Relaxed surfaces of Nd4Se5Te (I-4)

Miller indices refer to the conventional cell with roughly a = 8.9 Å, c = 27.2 Å. A slab's termination, or an adsorbate's site, needn't be the most stable one. Unless it was free, the lattice is the bulk crystal's, which may come from another functional.

A (301) slab (64 Nd, 80 Se and 16 Te atoms), relaxed in r2SCAN+rVV10 with the first 60 atoms held:
160
Lattice="8.9485 0 0 -4.4743 41.027 0 0 0 27.2077" pbc="T T F"
Se -0.634 29.985 11.647
Se 6.103 9.612 11.696
Nd 4.474 15.767 11.718
Se 5.124 31.034 11.755
Se 0.634 2.605 11.905
Nd -3.43 37.525 11.88
Se 3.825 3.653 12.027
Nd 0 17.91 11.953
Se 1.621 24.313 12.018
Nd 3.253 0.798 12.261
Se -1.584 15.219 12.292
Se 2.927 27.505 12.305
Nd 2.263 30.395 12.272
Nd 6.646 12.345 12.571
Se 6.064 18.354 12.648
Nd 4.474 24.772 12.706
Se -0.63 38.938 12.666
Nd 1.072 5.349 12.844
Se 0.63 11.566 12.851
Se -3.778 40.304 12.853
Se 3.778 12.941 12.965
Te 1.714 33.451 12.974
Nd 2.302 39.637 13.109
Nd 3.43 10.017 13.312
Se -1.621 24.175 13.278
Nd -2.255 21.314 13.405
Se 2.846 36.779 13.37
Te 3.794 6.861 13.518
Se -2.927 27.353 13.69
Se 0.642 8.287 13.799
Nd 1.221 14.297 13.873
Se 6.059 1.355 14.004
Te 0.68 20.488 13.96
Se 3.833 21.941 13.995
Nd 0 36.142 13.953
Nd 6.73 7.547 14.239
Se 7.359 4.493 14.337
Nd 3.403 18.866 14.29
Nd -2.263 30.167 14.349
Te -1.714 33.303 14.326
Se 3.841 15.984 14.612
Nd 0 1.766 14.683
Se 0.65 17.033 14.72
Se -2.846 36.638 14.661
Nd 1.045 23.524 14.845
Nd 4.474 3.909 14.918
Se 0.634 29.631 14.87
Se 6.095 10.312 14.983
Se 3.825 30.679 14.993
Nd 6.737 16.394 15.237
Nd 3.253 27.824 15.226
Se 2.89 1.218 15.257
Se 7.401 13.504 15.27
Nd -2.302 39.371 15.536
Se 1.59 4.354 15.613
Se 3.844 24.937 15.631
Nd 0 10.771 15.671
Se 0.697 26.303 15.818
Nd 1.072 32.375 15.809
Se 0.63 38.592 15.816
Te 5.302 7.771 7.599
Se 7.737 8.732 7.929
Se 1.243 14.456 7.868
Te 3.278 20.142 7.955
Se 0.889 36.563 8
Se -2.808 29.397 8.136
Nd 5.779 1.563 8.238
Nd 4.053 23.066 8.324
Se -1.667 32.645 8.388
Se 8.366 2.932 8.488
Nd 7.556 5.773 8.477
Nd -1.718 35.641 8.464
Se 1.428 23.724 8.641
Nd 2.148 17.028 8.719
Se 5.007 4.113 8.783
Se 5.036 16.55 8.926
Nd -0.082 30.079 8.879
Se 3.141 0.61 9.055
Nd 5.596 10.483 9.134
Se -0.663 17.69 9.099
Nd 4.521 31.649 9.084
Se -2.657 38.207 9.078
Se 2.762 29.15 9.216
Nd -1.327 14.814 9.333
Nd 2.187 3.358 9.513
Te 1.586 6.38 9.654
Se 5.033 25.471 9.74
Se -0.631 26.949 9.674
Se 1.641 32.421 9.663
Se -0.744 11.895 9.751
Se 5.036 13.278 9.804
Nd 5.676 19.222 9.841
Nd 2.127 26.399 9.846
Nd 0.079 38.831 9.775
Se 2.823 9.939 10.24
Nd 2.098 12.706 10.232
Te -0.687 20.964 10.417
Nd -1.054 24.195 10.443
Se 2.911 38.324 10.436
Te 5.05 34.556 10.549
Nd 2.142 35.494 10.501
Nd 5.724 28.256 10.726
Se 6.111 0.423 10.762
Se 5.083 22.186 10.814
Nd 0.055 9.092 10.902
Se 1.585 15.441 11.181
Se -0.672 35.901 11.156
Se 2.889 18.561 11.344
Nd 2.22 21.516 11.276
Nd -1.08 32.911 11.289
Te 7.195 6.29 11.371
Nd 6.696 3.202 11.518
Te 6.262 19.455 15.898
Se 3.781 39.928 15.937
Se 2.824 10.065 16.143
Se -1.63 22.797 16.233
Nd -2.221 25.732 16.173
Nd 3.329 37.054 16.414
Se 0.558 35.298 16.701
Nd 5.791 0.417 16.818
Nd 2.188 7.245 16.847
Se 1.532 13.421 16.763
Te 5.193 6.453 16.904
Se -0.682 7.923 16.914
Se -2.789 28.478 16.935
Te 3.765 33.891 16.996
Nd -2.252 34.683 17.007
Nd 2.172 16.229 17.131
Nd 4.509 22.072 17.209
Nd 7.817 4.797 17.32
Se 8.37 1.903 17.543
Se -1.632 31.701 17.494
Te 2.916 19.189 17.551
Se 5.127 3.091 17.673
Nd 0.051 28.945 17.69
Nd 4.47 30.771 17.723
Se 4.947 15.616 17.849
Se 1.618 22.729 17.764
Nd 5.742 9.528 17.855
Nd 2.281 2.477 17.952
Se -2.998 37.353 17.967
Nd 7.292 13.729 18.086
Se -0.662 16.526 18.083
Se 2.902 28.294 18.133
Nd 2.385 25.468 18.189
Se -1.058 40.645 18.411
Nd -0.241 37.864 18.455
Se -0.592 11.036 18.577
Nd 5.867 18.23 18.589
Nd 2.389 11.236 18.705
Se 5.237 24.605 18.696
Se 1.676 31.441 18.651
Se 5.022 12.146 18.978
Nd -1.092 23.317 18.967
Se -0.332 26.131 19.118
Nd 1.602 34.383 19.145
Te 1.315 5.126 19.217
Se 3.281 8.639 19.268
Se 2.375 37.102 19.368
Te 6.034 21.007 19.898

A (213) slab (48 Nd, 60 Se and 12 Te atoms), relaxed in r2SCAN+rVV10 with the first 47 atoms held:
120
Lattice="14.9946 0 0 2.6702 19.8305 0 0 0 26.5647" pbc="T T F"
Se 1.221 8.604 11.273
Se 4.004 11.88 11.441
Se 15.386 14.227 11.421
Se 14.833 18.463 11.432
Te 8.488 1.036 11.518
Te 8.154 5.124 11.483
Se 4.535 7.625 11.473
Te 9.917 12.638 11.817
Se 7.819 15.973 11.929
Se 1.033 2.817 11.955
Se 14.037 6.04 11.973
Se 5.88 19.239 11.963
Se 12.156 9.3 12.059
Nd 1.996 5.851 12.286
Nd 6.681 13.234 12.375
Nd 8.766 18.959 12.408
Nd 10.984 6.597 12.462
Nd 13.013 12.303 12.478
Se 4.537 4.748 13.211
Se 6.48 10.368 13.239
Se 15.708 11.326 13.235
Se 2.373 16.915 13.209
Se 10.846 3.754 13.325
Nd 6.78 7.214 13.315
Nd 3.391 9.638 13.334
Nd 14.274 16.249 13.333
Se 11.567 17.91 13.291
Nd 11.039 0.611 13.374
Nd 2.563 13.725 13.392
Nd 3.332 2.065 13.67
Nd 13.728 3.599 13.771
Nd 10.245 15.273 13.76
Nd 5.275 16.966 13.812
Nd 14.373 8.77 13.885
Nd 9.538 10.33 13.851
Se 5.121 14.141 14.738
Se 1.903 7.515 14.837
Se 12.752 14.165 14.804
Se 13.545 0.887 14.934
Te 6.101 1.032 14.854
Se 9.463 7.524 14.875
Se 1.333 4.163 15.102
Se 12.716 6.51 15.082
Se 12.163 10.747 15.093
Te 8.154 17.238 15.144
Se 4.535 19.739 15.134
Te 8.488 13.15 15.179
Te 11.005 8.885 7.67
Se 6.822 15.391 7.805
Se 14.928 2.101 7.877
Te 10.21 0.751 8.004
Se 7.826 3.935 8.231
Se 3.775 10.706 8.188
Se 6.215 7.386 8.255
Se 14.649 17.12 8.343
Se 1.945 14.06 8.377
Nd 8.956 6.821 8.723
Nd 4.754 13.397 8.743
Nd 7.162 1.253 8.783
Nd 13.122 0.108 8.934
Nd 14.147 14.33 8.856
Se 3.584 18.643 9.082
Se 2.328 4.795 9.445
Se 13.707 11.489 9.445
Se 9.229 18.119 9.408
Se 11.746 5.652 9.481
Nd 13.224 8.503 9.606
Se 7.293 12.327 9.602
Nd 9.045 14.739 9.619
Nd 2.166 1.57 9.719
Nd 6.138 17.314 9.737
Nd 14.356 4.133 9.763
Nd 5.334 5.13 9.916
Nd 5.883 9.723 9.979
Nd 1.576 11.309 10.054
Nd 12.274 18.109 10.068
Nd 10.196 3.275 10.162
Nd 16.981 16.501 10.301
Se 4.942 2.092 10.355
Se 11.946 15.239 10.618
Se 12.738 2.043 11.086
Se 4.569 15.252 11.086
Te 8.761 8.698 11.18
Se 16.015 14.868 15.444
Se 5.138 8.096 15.567
Se 9.484 1.411 15.655
Se 3.2 11.467 15.785
Se 13.988 18.106 15.892
Te 7.142 4.983 16.11
Nd 3.953 5.294 16.069
Nd 10.918 18.464 16.159
Nd 17.035 17.909 16.282
Nd 10.389 4.714 16.366
Nd 6.114 11.501 16.527
Se 4.775 16.972 16.808
Nd 0.728 1.877 16.877
Nd 15.049 6.128 16.926
Nd 11.617 8.586 16.923
Se 13.247 3.707 17.028
Nd 11.056 12.83 16.986
Nd 6.845 19.332 16.981
Se 9.147 10.32 17.099
Se 10.936 15.778 17.07
Se 3.703 2.441 17.151
Se 14.599 8.922 17.151
Nd 2.887 8.959 17.346
Nd 3.45 14.451 17.31
Nd 11.843 1.138 17.432
Nd 7.687 7.847 17.45
Nd 13.972 15.305 17.421
Nd 7.408 2.216 17.534
Se 2.498 6.242 18.365
Se 9.377 19.451 18.438
Se 14.293 0.067 18.493
Se 10.18 6.697 18.472
Se 13.287 12.845 18.546
Se 16.459 16.156 18.612
Se 9.902 2.926 18.71
Te 5.8 13.383 18.784
Te 5.486 9.381 18.96

A (314) slab (64 Nd, 80 Se and 16 Te atoms), relaxed in r2SCAN+rVV10 with the first 90 atoms held:
160
Lattice="14.9946 0 0 5.3403 27.7892 0 0 0 29.9143" pbc="T T F"
Se 4.535 19.209 12.024
Nd 6.868 1.919 12.125
Nd 14.887 5.346 12.117
Se 14.037 17.572 12.312
Nd 11.604 7.855 12.391
Se 14.697 8.532 12.357
Se 8.897 9.508 12.569
Nd 16.99 17.344 12.597
Se 18.998 23.431 12.553
Nd 7.575 6.831 12.686
Se 19.568 26.789 12.732
Se 12.156 20.793 12.826
Se 15.386 25.76 12.842
Se 12.133 26.793 12.771
Nd 10.984 18.06 12.869
Nd 2.605 8.503 12.961
Nd 11.039 12.006 12.985
Te 9.917 24.133 13.026
Se 10.846 15.128 13.35
Se 9.493 2.169 13.412
Se 4.537 16.129 13.368
Se 2.451 5.581 13.507
Nd 3.332 13.408 13.47
Se 10.082 5.596 13.575
Nd 13.013 23.714 13.636
Se 7.819 27.424 13.576
Nd 6.681 24.65 13.657
Te 5.818 4.54 13.813
Nd 13.728 14.915 13.772
Nd 6.78 18.559 13.796
Se 15.534 2.868 14.04
Nd 18.385 20.96 14.134
Se 6.48 21.696 14.136
Te 5.484 8.597 14.317
Se 15.708 22.646 14.259
Nd 3.426 2.532 14.444
Se 13.358 6.248 14.481
Te 6.101 12.229 14.508
Se 16.859 11.078 14.637
Se 13.545 12.074 14.567
Nd 14.373 20.026 14.566
Nd 9.538 21.577 14.738
Nd 17.558 25.003 14.73
Se 11.367 9.44 14.924
Se 12.027 0.4 14.969
Nd 14.274 27.513 15.004
Se 6.227 1.376 15.181
Nd 14.32 9.212 15.209
Se 16.328 15.3 15.166
Se 16.897 18.657 15.345
Nd 10.245 26.489 15.298
Se 9.486 12.661 15.439
Se 9.463 18.661 15.384
Nd 8.314 9.928 15.481
Se 12.716 17.629 15.455
Nd 14.93 0.372 15.573
Nd 8.369 3.874 15.597
Te 7.246 16.002 15.638
Se 8.175 6.997 15.962
Se 1.866 7.997 15.981
Se 12.163 21.827 16.024
Nd 15.657 5.277 16.082
Se 5.121 25.239 16.12
Nd 10.343 15.582 16.249
Se 5.149 19.293 16.188
Se 12.752 25.253 16.188
Nd 4.01 16.519 16.269
Nd 11.058 6.784 16.384
Nd 4.11 10.427 16.408
Te 8.488 24.198 16.426
Nd 15.715 12.829 16.747
Se 3.81 13.564 16.748
Se 18.205 22.526 16.653
Te 2.814 0.466 16.929
Se 13.038 14.514 16.871
Te 3.431 4.097 17.12
Nd 6.096 22.19 17.057
Se 16.028 25.906 17.093
Se 14.189 2.946 17.249
Se 10.875 3.943 17.18
Nd 11.703 11.895 17.178
Nd 14.887 16.872 17.342
Nd 6.868 13.446 17.35
Se 8.697 1.309 17.536
Nd 11.604 19.382 17.616
Se 14.697 20.058 17.582
Nd 11.65 1.081 17.821
Se 13.658 7.168 17.778
Se 8.897 21.034 17.794
Nd 7.575 18.357 17.911
Se 11 3.4 7.946
Nd 11.016 0.613 8.16
Te 11.422 27.398 8.948
Nd 13.553 3.626 9.067
Se 18.847 22.743 9.239
Se 13.558 0.702 9.288
Se 7.065 27.318 9.423
Se 16.612 25.793 9.507
Se 1.334 4.101 9.914
Nd 19.77 25.521 10.053
Se 9.351 1.123 10.299
Te 7.353 4.656 10.296
Se 12.411 6.088 10.283
Nd 13.687 26.093 10.395
Se 13.676 23.088 10.464
Nd 13.819 20.184 10.743
Se 7.241 24.156 10.785
Nd 10.287 3.952 11.036
Se 4.938 7.694 10.976
Nd 5.833 21.653 11.048
Nd 16.544 23.247 11.104
Nd 9.305 26.565 11.055
Nd 4.121 4.926 11.172
Nd 0.892 1.352 11.435
Se 3.948 1.986 11.508
Se 3.383 11.219 11.469
Te 8.669 19.642 11.533
Se 13.022 2.974 11.822
Se 16.327 20.292 11.78
Nd 5.914 10.381 11.945
Se 16.075 14.633 11.862
Nd 11.696 0.345 12.04
Se 6.773 10.53 17.841
Se 6.805 4.498 17.947
Se 14.194 10.544 17.854
Nd 5.607 1.931 18.011
Se 10.006 9.508 17.983
Nd 17.575 20.005 18.066
Te 4.665 7.817 18.237
Nd 18.402 24.901 18.425
Se 9.571 13.759 18.455
Se 19.521 27.56 18.628
Se 2.447 11.015 18.744
Se 17.421 17.237 18.725
Se 10.151 17.26 18.722
Nd 1.57 2.348 19.041
Nd 7.756 7.576 19.049
Nd 16.473 8.061 19.149
Te 5.796 16.158 19.054
Nd 13.001 4.651 19.246
Se 15.535 14.359 19.214
Se 15.941 5.116 19.571
Se 10.593 6.435 19.632
Nd 9.139 3.861 19.657
Nd 3.475 14.073 19.7
Nd 12.343 8.914 19.78
Te 4.504 22.041 19.808
Nd 8.772 11.45 20.017
Nd 4.578 5.276 20.108
Se 11.86 11.679 20.332
Se 6.151 12.831 20.253
Se 4.12 2.338 20.436
Se 11.566 2.47 20.455
Nd 15.105 11.728 20.548
Nd 4.811 10.159 20.576
Se 7.257 5.506 21.144
Se 14.713 8.966 21.28
Se 7.52 9.276 21.338
Te 3.276 7.61 21.725
Te 2.72 12.258 22.139

A (132) slab (64 Nd, 80 Se and 16 Te atoms), relaxed in r2SCAN+rVV10 with the first 69 atoms held:
160
Lattice="14.9946 0 0 -4.3139 26.2046 0 0 0 28.3554" pbc="T T F"
Te 9.917 9.463 11.914
Te 1.504 25.607 11.907
Se 0.713 7.534 12.012
Nd 9.451 12.615 11.967
Te -1.5 20.478 11.967
Nd 13.013 8.762 12.152
Se 2.451 0.42 12.284
Se 10.082 0.391 12.347
Se 1.191 18.212 12.328
Nd 7.575 1.913 12.374
Se -0.168 14.985 12.526
Nd 4.073 17.789 12.539
Nd 6.681 9.5 12.729
Se 0.391 10.877 12.74
Nd 11.604 2.91 12.751
Se 12.163 5.822 12.937
Se 9.877 19.002 12.941
Nd 4.055 24.006 12.938
Nd 7.336 20.438 13.05
Se 4.383 20.791 12.958
Se -0.298 3.472 13.127
Se 12.133 11.747 13.301
Se 4.573 11.767 13.267
Se 13.358 0.372 13.463
Nd 2.049 13.33 13.462
Nd 2.605 3.088 13.594
Nd 6.061 14.337 13.675
Nd 1.33 20.848 13.696
Se 9.875 22.274 13.707
Nd 2.563 9.141 13.8
Se 8.897 4.128 13.881
Se 3.21 6.006 13.859
Se 6.674 17.263 13.886
Nd 6.096 5.495 13.982
Se 9.151 14.925 14.116
Se 6.561 23.115 14.247
Nd -3.652 24.84 14.166
Se 7.819 11.772 14.323
Te -0.883 23.274 14.292
Nd 12.209 14.47 14.528
Te 5.484 2.353 14.738
Te 8.488 7.482 14.677
Te -2.408 17.543 14.685
Nd -2.874 20.694 14.737
Se 3.383 15.613 14.783
Nd 0.688 16.841 14.923
Se 8.175 0.086 15.099
Se 5.121 8.499 15.055
Se 12.752 8.47 15.118
Nd 10.245 9.992 15.144
Se 2.502 23.064 15.297
Nd 6.744 25.868 15.309
Nd -0.72 10.989 15.521
Nd 9.351 17.579 15.499
Se 3.061 18.956 15.51
Se 1.866 0.876 15.712
Se 11.367 2.665 15.728
Nd 11.039 5.881 15.709
Se -0.162 13.901 15.708
Nd 14.32 2.312 15.82
Se 2.373 11.551 15.898
Se 7.243 19.846 16.037
Se -0.191 19.826 16.071
Se 1.033 8.451 16.234
Nd 4.719 21.409 16.232
Nd 5.275 11.167 16.365
Nd 8.731 22.416 16.445
Nd 8.314 2.723 16.467
Se 1.865 4.149 16.477
Te 8.709 6.749 8.045
Se 2.621 21.546 7.991
Se 3.779 10.486 8.084
Se 4.649 6.02 8.153
Nd 10.998 4.854 8.483
Te 7.185 1.342 8.705
Se -0.512 24.988 8.665
Se 1.162 6.765 8.776
Nd 5.786 8.62 8.879
Nd 2.27 24.225 9.071
Nd 6.797 4.634 9.223
Se 3.146 18.212 9.539
Nd 10.098 0.649 9.619
Se -1.464 10.228 9.591
Se 12.611 2.415 9.656
Se 12.211 6.855 9.729
Nd 1.345 9.517 9.736
Nd 1.01 20.051 9.871
Se 5.073 24.066 9.885
Se 1.566 12.906 9.989
Nd 4.88 20.903 9.983
Nd 4.059 1.31 10.055
Se 7.188 10.833 10.146
Se 1.81 3.329 10.293
Nd 4.631 12.216 10.326
Nd 1.608 15.798 10.422
Se 7.758 21.677 10.386
Se 9.435 3.63 10.53
Nd -0.495 5.319 10.717
Se 6.428 18.478 10.743
Nd 3.282 6.072 10.754
Se 7.2 14.206 10.926
Nd -1.253 12.655 11.006
Te 11.351 14.906 10.975
Se -3.922 24.277 10.962
Nd 10.421 21.49 11.122
Nd -0.09 1.147 11.162
Se 3.961 9.012 11.186
Se 6.595 6.799 11.31
Se 1.852 22.346 11.278
Nd -1.039 23.803 11.309
Se 5.196 3.628 11.482
Se 3.987 14.988 11.509
Nd 8.572 16.627 11.652
Nd 9.552 6.428 11.796
Se 9.365 25.339 16.547
Se 11.624 12.316 16.56
Se 5.838 14.087 16.601
Nd 5.322 17.12 16.582
Se 13.596 5.045 16.827
Nd 8.726 13.619 16.838
Se -3.173 23.033 16.878
Nd 3.444 6.829 16.983
Se 10.461 19.869 16.986
Te 5.927 4.993 17.305
Nd 3.951 2.526 17.516
Nd -0.086 22.707 17.547
Se 6.126 23.675 17.485
Se 10.794 8.122 17.643
Te 11.205 15.62 17.569
Nd 3.473 24.852 17.624
Te 8.163 10.804 17.719
Se 7.885 16.6 17.818
Te 0.638 25.851 17.793
Se 9.42 4.889 17.908
Se 0.313 16.603 18.022
Nd -2.132 18.327 18
Nd 13.535 7.687 18.114
Nd -1.387 13.848 18.186
Nd 1.815 19.315 18.264
Se 9.87 0.838 18.374
Se 4.578 9.305 18.437
Nd 1.896 9.905 18.486
Se 2.709 22.096 18.484
Se -0.775 11.027 18.601
Nd 11.73 3.567 18.74
Se 4.871 19.089 18.663
Nd -2.836 25.939 18.717
Se 13.977 1.734 18.783
Nd 8.1 19.312 18.906
Nd 0.545 4.368 19.141
Nd 8.063 25.257 19.095
Se 1.539 7.112 19.332
Se 8.485 22.165 19.31
Se -0.674 20.375 19.413
Nd -3.549 21.962 19.655
Se 2.452 2.282 19.886
Se 13.109 5.552 20.247
Te -1.14 23.809 20.26
Te 10.769 18.89 20.442
Se 10.379 24.692 20.58

A (301) slab (64 Nd, 80 Se and 16 Te atoms), relaxed in r2SCAN+rVV10 with the first 58 atoms held:
160
Lattice="8.9485 0 0 -4.4743 41.027 0 0 0 27.4721" pbc="T T F"
Nd 7.877 5.841 11.737
Nd -2.219 35.549 11.686
Nd 2.212 17.142 11.796
Te 2.76 20.278 11.773
Se -1.59 32.495 11.784
Se 8.315 2.959 12.059
Se 1.629 23.613 12.108
Nd 0 29.768 12.13
Se 5.124 4.008 12.167
Nd 5.519 10.499 12.292
Se 5.108 16.606 12.317
Se -0.65 17.654 12.44
Nd 4.474 31.911 12.365
Se -2.853 38.314 12.43
Se 2.927 0.479 12.717
Nd 2.263 3.369 12.684
Nd -1.221 14.799 12.673
Se 2.89 29.219 12.704
Nd 2.172 26.346 12.983
Se -0.63 11.912 13.078
Se 1.59 32.355 13.06
Nd 0 38.773 13.118
Se 5.171 13.278 13.266
Nd 5.546 19.35 13.256
Se 5.104 25.567 13.263
Te 1.714 6.425 13.386
Se -0.697 26.942 13.377
Nd 2.302 12.611 13.521
Nd -1.045 24.018 13.724
Se 2.853 38.176 13.69
Se 2.846 9.753 13.782
Nd 2.219 35.315 13.817
Te -0.68 20.862 13.93
Se 6.022 0.327 14.102
Se 5.116 22.288 14.211
Nd 5.695 28.298 14.285
Nd 0 9.116 14.366
Se 1.584 15.356 14.416
Te 5.154 34.489 14.373
Se -0.642 35.942 14.407
Te 7.234 6.277 14.738
Se 2.884 18.494 14.749
Nd 2.255 21.548 14.651
Nd -1.072 32.867 14.702
Nd 6.686 3.141 14.761
Se -0.634 29.985 15.025
Se 6.103 9.612 15.073
Nd 4.474 15.767 15.095
Se 5.124 31.034 15.132
Se 0.634 2.605 15.282
Nd 0 17.91 15.33
Nd -3.43 37.525 15.257
Se 3.825 3.653 15.405
Se 1.621 24.313 15.395
Nd 3.253 0.798 15.638
Nd 2.263 30.395 15.649
Se -1.584 15.219 15.669
Se 2.927 27.505 15.682
Te 4.024 7.442 7.614
Te 0.528 21.663 7.72
Se -1.085 25.416 7.714
Se 5.606 28.641 8.04
Se 0.434 9.583 8.134
Nd -2.187 22.858 8.22
Te -1.204 34.199 8.433
Se 6.202 2.424 8.484
Se 3.819 22.829 8.515
Nd 1.221 15.515 8.619
Nd -0.411 37.114 8.729
Nd 2.925 19.959 8.827
Se 7.43 5.613 8.898
Nd 6.722 8.51 8.898
Se 3.776 17.07 8.952
Nd -2.35 31.03 9.09
Se -3.015 37.743 9.073
Se 0.459 18.08 9.172
Nd -0.028 3.086 9.272
Nd 4.583 4.874 9.335
Nd 1.261 24.412 9.269
Se 0.545 30.57 9.337
Se -1.398 14.616 9.481
Se 2.843 2.113 9.574
Se 6.14 11.224 9.605
Se 3.797 31.755 9.551
Nd 3.201 28.815 9.735
Nd 6.615 17.308 9.902
Nd 2.233 8.314 10.086
Nd -0.015 11.573 10.112
Te 6.08 20.339 10.123
Nd -2.185 26.668 10.098
Se 3.867 40.944 10.075
Se 1.689 5.272 10.215
Se 3.819 25.96 10.172
Nd 1.204 33.212 10.246
Se 0.595 39.468 10.175
Nd -2.313 40.492 10.235
Se 0.73 27.305 10.364
Se -1.642 23.861 10.835
Nd 3.46 38.258 10.843
Se 2.81 11.166 10.86
Te 3.794 35.008 10.875
Nd 5.723 1.377 11.032
Se 1.603 14.382 11.139
Se 0.614 36.209 11.245
Te 5.041 7.492 11.443
Nd 4.464 23.162 11.403
Se -0.509 8.827 11.495
Se -2.893 29.35 11.486
Nd 6.616 12.354 15.84
Nd 4.475 24.627 16.049
Se 6.061 18.388 16.051
Se -0.549 38.885 16.09
Se -3.741 40.247 16.12
Se 0.61 11.649 16.263
Nd 1.08 5.471 16.391
Se 3.778 12.839 16.413
Nd 2.357 39.848 16.384
Nd 3.363 9.881 16.548
Te 1.815 33.464 16.473
Se -1.634 24.053 16.579
Se 2.737 36.849 16.636
Nd 1.335 14.439 17.211
Nd -2.275 21.225 17.247
Se -2.956 27.471 17.244
Nd 6.649 7.538 17.341
Te 0.723 20.457 17.332
Se 3.796 21.914 17.347
Se 6.136 1.382 17.402
Se 0.518 8.423 17.416
Nd -0.105 36.052 17.373
Nd -2.379 30.213 17.523
Te 3.73 6.917 17.724
Nd 3.339 18.783 17.72
Se 7.27 4.616 17.859
Nd 0.07 2.022 18.041
Se 3.908 15.894 17.962
Nd 4.399 3.747 18.14
Se 0.656 17.104 18.094
Se -2.952 36.636 18.111
Se 0.426 29.511 18.211
Te -1.519 33.192 18.2
Nd 1.281 23.504 18.255
Se 5.895 10.307 18.409
Nd 6.761 16.503 18.364
Nd 2.89 27.646 18.477
Se 2.892 1.112 18.559
Se 3.785 30.541 18.588
Nd -2.106 39.39 18.588
Nd -0.437 10.887 18.785
Se -0.987 13.658 18.93
Se 1.646 4.24 18.983
Se 3.918 25.001 18.996
Nd 1.26 31.932 19.018
Nd -2.063 25.188 19.129
Nd 3.36 37.383 19.291
Se 0.571 26.166 19.374
Se 4.045 40.005 19.416
Te 5.785 19.136 19.64
Se 0.529 37.764 19.592
Se -1.16 22.625 19.718

A (121) slab (48 Nd, 60 Se and 12 Te atoms), relaxed in r2SCAN+rVV10 with the first 66 atoms held:
120
Lattice="14.9946 0 0 -6.9841 18.3361 0 0 0 30.6077" pbc="T T F"
Te -2.408 11.287 11.971
Se 1.033 2.065 12.128
Nd 0.688 10.557 12.1
Se 2.373 5.181 12.265
Se -0.162 7.532 12.432
Se 6.561 16.861 12.38
Te -0.883 17.012 12.448
Nd -2.874 14.394 12.499
Nd 3.332 0.243 12.56
Nd 5.275 4.731 12.668
Nd 9.351 11.2 12.782
Se 3.061 12.559 13.001
Se 11.567 5.715 13.109
Nd 8.766 7.051 13.415
Se 5.88 7.575 13.371
Se 2.502 16.652 13.41
Se 10.846 1.536 13.702
Te 8.154 3.831 13.687
Se -0.191 13.334 13.686
Se 7.243 13.359 13.656
Nd 13.728 1.086 13.846
Nd 5.233 10.683 13.786
Nd 4.719 14.875 14.085
Se 4.537 2.224 14.427
Te 11.158 8.91 14.403
Nd 8.731 15.838 14.447
Se -0.957 3.99 14.714
Se -4.506 13.205 14.701
Nd 1.996 3.627 14.751
Se 7.791 9.859 14.929
Se 0.427 9.82 14.987
Se -3.174 16.353 14.972
Se 1.333 0.362 15.098
Nd -1.285 7.172 15.18
Nd -2.08 11.321 15.244
Nd -0.116 15.841 15.31
Nd 10.984 3.936 15.452
Se 4.535 5.344 15.678
Se 6.054 16.932 15.735
Nd 1.95 12.25 15.766
Te 7.246 0.518 15.93
Se 3.704 9.633 16.088
Nd 3.359 18.125 16.059
Se 5.043 12.749 16.224
Se 1.221 6.092 16.34
Te 8.771 6.244 16.408
Se 2.508 15.1 16.391
Nd 6.78 3.625 16.458
Nd 6.002 7.811 16.519
Nd 7.946 12.299 16.628
Nd 4.01 0.432 16.741
Se 12.716 1.791 16.96
Se -0.757 13.283 17.068
Se 8.55 15.143 17.33
Se 12.156 5.884 17.369
Nd -3.558 14.619 17.374
Se 1.903 2.591 17.615
Se 9.463 2.566 17.646
Te -4.17 11.399 17.646
Se -1.479 9.103 17.661
Nd 7.903 18.251 17.745
Nd 1.403 8.653 17.805
Nd -0.622 4.106 18.044
Nd 3.391 5.069 18.406
Se 7.207 9.792 18.386
Te -1.167 16.478 18.362
Se 7.056 8.673 7.907
Te 11.285 9.464 8.318
Se 6.48 13.078 8.398
Nd 9.387 7.142 8.735
Nd 8.509 11.009 8.9
Se 11.74 5.672 9.646
Se 1.18 12.407 9.833
Nd 4.108 12.168 10.052
Se 9.907 13.003 10.538
Se 7.535 5.593 10.617
Nd 6.062 8.302 10.567
Se 4.213 15.027 10.689
Nd 7.378 14.387 10.849
Se 12.654 2.15 10.904
Se 9.116 8.794 11.113
Se 6.674 11.109 11.237
Nd -2.863 8.17 11.329
Se 3.464 9.517 11.252
Nd 10.347 3.835 11.422
Nd 4.2 17.937 11.466
Nd 1.402 14.638 11.6
Se -5.063 16.214 11.719
Nd -0.532 4.558 11.831
Se 5.133 2.495 18.609
Se 1.683 11.478 18.569
Nd 4.608 11.01 18.717
Se -4.483 17.434 18.852
Se 6.553 5.627 18.995
Se 4.028 7.897 18.967
Nd 1.603 14.784 19.12
Se 3.006 17.521 19.163
Nd 7.483 0.745 19.296
Nd 9.657 5.199 19.304
Nd -1.222 11.476 19.337
Nd 11.464 1.769 19.735
Se 0.801 6.148 19.682
Nd -1.84 7.277 19.882
Se -0.503 1.5 20.138
Te 10.131 8.345 20.238
Nd 2.703 1.568 20.338
Se 3.915 13.496 20.293
Se 12.33 4.477 20.406
Nd 6.7 8.034 20.763
Se 8.857 2.782 21.008
Se 0.263 9.33 21.02
Se -0.131 13.468 21.131
Se 3.145 4.308 21.219
Nd 6.073 3.931 21.374
Nd 2.848 7.34 21.52
Nd 2.08 11.663 21.48
Se 4.403 9.934 21.645
Te 5.385 0.871 21.814
Te 9.115 6.587 22.159
Se 5.336 6.47 22.743
